Relaxed structures: I4/mcm Fe2B(101) on P4/mmm MnPt(001)

4 cells of Fe2B(101) on 4 of MnPt(001), with [1-1-1] along [110]; the film is strained by −0.8% and −4.2% in the plane and +2.7% along its normal. The learned potential PET-MAD placed the film on the substrate, for up to three pairs of terminations. DFT then relaxed up to 6 Å on each side of the interface, with the rest of the substrate held and the rest of the film rigid, and the same atoms of each slab alone.

The interface (28 B, 56 Fe, 32 Mn and 32 Pt atoms), relaxed in r2SCAN+rVV10:
148
Lattice="3.9959 0 0 0 15.9837 0 0 0 38.4" pbc="T T F"
Pt 1.998 0 6.7
Pt 0 1.998 6.7
Pt 1.998 3.996 6.7
Pt 0 5.994 6.7
Pt 1.998 7.992 6.7
Pt 0 9.99 6.7
Pt 1.998 11.988 6.7
Pt 0 13.986 6.7
Mn 0 0 8.524
Mn 1.998 1.998 8.524
Mn 0 3.996 8.524
Mn 1.998 5.994 8.524
Mn 0 7.992 8.524
Mn 1.998 9.99 8.524
Mn 0 11.988 8.524
Mn 1.998 13.986 8.524
Pt 1.998 0 10.348
Pt 0 1.998 10.348
Pt 1.998 3.996 10.348
Pt 0 5.994 10.348
Pt 1.998 7.992 10.348
Pt 0 9.99 10.348
Pt 1.998 11.988 10.348
Pt 0 13.986 10.348
Mn 0 0 12.173
Mn 1.998 1.998 12.173
Mn 0 3.996 12.173
Mn 1.998 5.994 12.173
Mn 0 7.992 12.173
Mn 1.998 9.99 12.173
Mn 0 11.988 12.173
Mn 1.998 13.986 12.173
Pt 1.998 0 13.997
Pt 0 1.998 13.997
Pt 1.998 3.996 13.997
Pt 0 5.994 13.997
Pt 1.998 7.992 13.997
Pt 0 9.99 13.997
Pt 1.998 11.988 13.997
Pt 0 13.986 13.997
Mn 1.988 13.985 15.739
Mn 0.015 0.026 15.782
Mn 2.032 2.019 15.827
Mn 3.979 7.962 15.841
Mn 1.967 9.946 15.783
Mn 3.974 11.941 15.751
Mn 0.032 4.016 15.877
Mn 2.026 5.978 15.867
Pt 1.959 11.954 17.515
Pt 3.969 13.958 17.513
Pt 3.933 9.979 17.633
Pt 2.022 15.928 17.581
Pt 0.079 1.971 17.679
Pt 1.96 8.018 17.694
Pt 2.059 3.975 17.757
Pt 0.057 6.009 17.751
Mn 3.932 12.059 19.326
Mn 1.935 13.855 19.252
Mn 2.146 1.776 19.378
Mn 2.127 6.046 19.45
Mn 1.849 10.134 19.406
Mn 0.086 15.78 19.462
Mn 0.081 3.986 19.685
Mn 3.791 8.213 19.671
Fe 0.472 6.381 21.259
Fe 3.557 10.478 21.259
Fe 1.5 2.657 21.42
Fe 2.546 14.658 21.358
B 3.498 3.067 21.642
B 2.49 7.012 21.56
B 1.531 11.053 21.564
Fe 0.564 13.037 21.623
Fe 3.501 1.015 21.71
Fe 2.474 4.907 21.726
Fe 1.533 8.899 21.65
B 0.53 15.122 21.651
Fe 3.529 8.396 22.797
Fe 2.559 12.416 22.796
Fe 1.533 0.464 22.893
Fe 0.491 4.429 22.909
B 3.432 6.262 23.115
B 2.473 10.255 23.085
B 1.485 14.27 23.129
B 0.453 2.277 23.184
Fe 1.464 6.796 23.436
Fe 0.502 10.793 23.422
Fe 2.48 2.807 23.514
Fe 3.501 14.802 23.49
Fe 3.538 0.915 24.538
Fe 2.525 4.932 24.524
Fe 1.545 8.907 24.49
Fe 0.553 12.895 24.494
B 3.553 9.434 24.802
B 2.557 13.423 24.819
B 1.55 1.441 24.862
B 0.544 5.444 24.852
Fe 3.521 7.311 25.046
Fe 2.534 11.297 25.035
Fe 0.522 3.311 25.089
Fe 1.534 15.289 25.072
Fe 2.546 2.77 26.212
Fe 1.548 6.77 26.195
Fe 0.556 10.758 26.188
Fe 3.554 14.75 26.204
B 2.543 0.632 26.443
B 1.544 4.628 26.443
B 0.545 8.624 26.443
B 3.542 12.62 26.443
Fe 0.548 1.159 26.719
Fe 3.545 5.155 26.719
Fe 2.546 9.151 26.719
Fe 1.547 13.147 26.719
Fe 0.563 3.283 27.834
Fe 3.56 7.279 27.834
Fe 2.561 11.275 27.834
Fe 1.562 15.271 27.834
B 2.565 3.811 28.111
B 1.566 7.807 28.111
B 0.567 11.803 28.111
B 3.564 15.799 28.111
Fe 2.571 1.677 28.388
Fe 1.572 5.673 28.388
Fe 0.573 9.669 28.388
Fe 3.57 13.665 28.388
Fe 0.583 1.131 29.503
Fe 3.58 5.127 29.503
Fe 2.581 9.123 29.503
Fe 1.582 13.119 29.503
B 3.586 2.994 29.779
B 2.587 6.99 29.779
B 1.588 10.986 29.779
B 0.589 14.982 29.779
Fe 1.592 3.521 30.056
Fe 0.593 7.517 30.056
Fe 3.59 11.513 30.056
Fe 2.591 15.509 30.056
Fe 2.606 1.649 31.171
Fe 1.607 5.645 31.171
Fe 0.608 9.641 31.171
Fe 3.604 13.637 31.171
B 0.611 2.177 31.448
B 3.608 6.173 31.448
B 2.609 10.169 31.448
B 1.61 14.165 31.448
Fe 0.617 0.043 31.725
Fe 3.614 4.039 31.725
Fe 2.615 8.035 31.725
Fe 1.616 12.031 31.725

The strained slab of I4/mcm Fe2B(101) alone (28 B and 56 Fe atoms), relaxed in r2SCAN+rVV10:
84
Lattice="3.9959 0 0 0 15.9837 0 0 0 24" pbc="T T F"
Fe 1.561 2.52 6.823
Fe 0.562 6.516 6.823
Fe 3.559 10.512 6.823
Fe 2.56 14.508 6.823
Fe 3.544 0.94 7.249
B 3.562 3.024 7.211
Fe 2.545 4.936 7.249
B 2.563 7.019 7.211
Fe 1.546 8.932 7.249
B 1.564 11.015 7.211
Fe 0.547 12.928 7.249
B 0.565 15.011 7.211
Fe 1.554 0.412 8.403
Fe 0.555 4.408 8.403
Fe 3.552 8.404 8.403
Fe 2.553 12.4 8.403
B 0.483 2.245 8.691
B 3.48 6.241 8.691
B 2.481 10.237 8.691
B 1.482 14.233 8.691
Fe 2.489 2.774 9.011
Fe 1.49 6.77 9.011
Fe 0.491 10.766 9.011
Fe 3.488 14.762 9.011
Fe 3.55 0.886 10.072
Fe 2.55 4.882 10.072
Fe 1.552 8.878 10.072
Fe 0.553 12.874 10.072
B 1.56 1.418 10.389
B 0.561 5.414 10.389
B 3.558 9.409 10.389
B 2.559 13.405 10.389
Fe 0.541 3.284 10.616
Fe 3.538 7.28 10.616
Fe 2.539 11.276 10.616
Fe 1.54 15.272 10.616
Fe 2.564 2.739 11.758
Fe 1.565 6.735 11.758
Fe 0.566 10.73 11.758
Fe 3.563 14.726 11.758
B 2.558 0.604 12
B 1.559 4.6 12
B 0.56 8.596 12
B 3.557 12.591 12
Fe 0.564 1.131 12.277
Fe 3.561 5.127 12.277
Fe 2.562 9.123 12.277
Fe 1.563 13.119 12.277
Fe 0.579 3.255 13.392
Fe 3.576 7.251 13.392
Fe 2.577 11.247 13.392
Fe 1.578 15.243 13.392
B 2.58 3.783 13.668
B 1.581 7.779 13.668
B 0.582 11.775 13.668
B 3.579 15.77 13.668
Fe 2.586 1.649 13.945
Fe 1.587 5.645 13.945
Fe 0.588 9.641 13.945
Fe 3.585 13.637 13.945
Fe 0.599 1.103 15.06
Fe 3.596 5.099 15.06
Fe 2.597 9.095 15.06
Fe 1.598 13.091 15.06
B 3.602 2.966 15.337
B 2.603 6.962 15.337
B 1.604 10.958 15.337
B 0.605 14.954 15.337
Fe 1.607 3.493 15.614
Fe 0.608 7.489 15.614
Fe 3.605 11.485 15.614
Fe 2.606 15.481 15.614
Fe 2.621 1.621 16.729
Fe 1.622 5.617 16.729
Fe 0.623 9.613 16.729
Fe 3.62 13.609 16.729
B 0.627 2.149 17.005
B 3.624 6.145 17.005
B 2.625 10.141 17.005
B 1.626 14.137 17.005
Fe 0.633 0.015 17.282
Fe 3.63 4.011 17.282
Fe 2.631 8.007 17.282
Fe 1.632 12.003 17.282
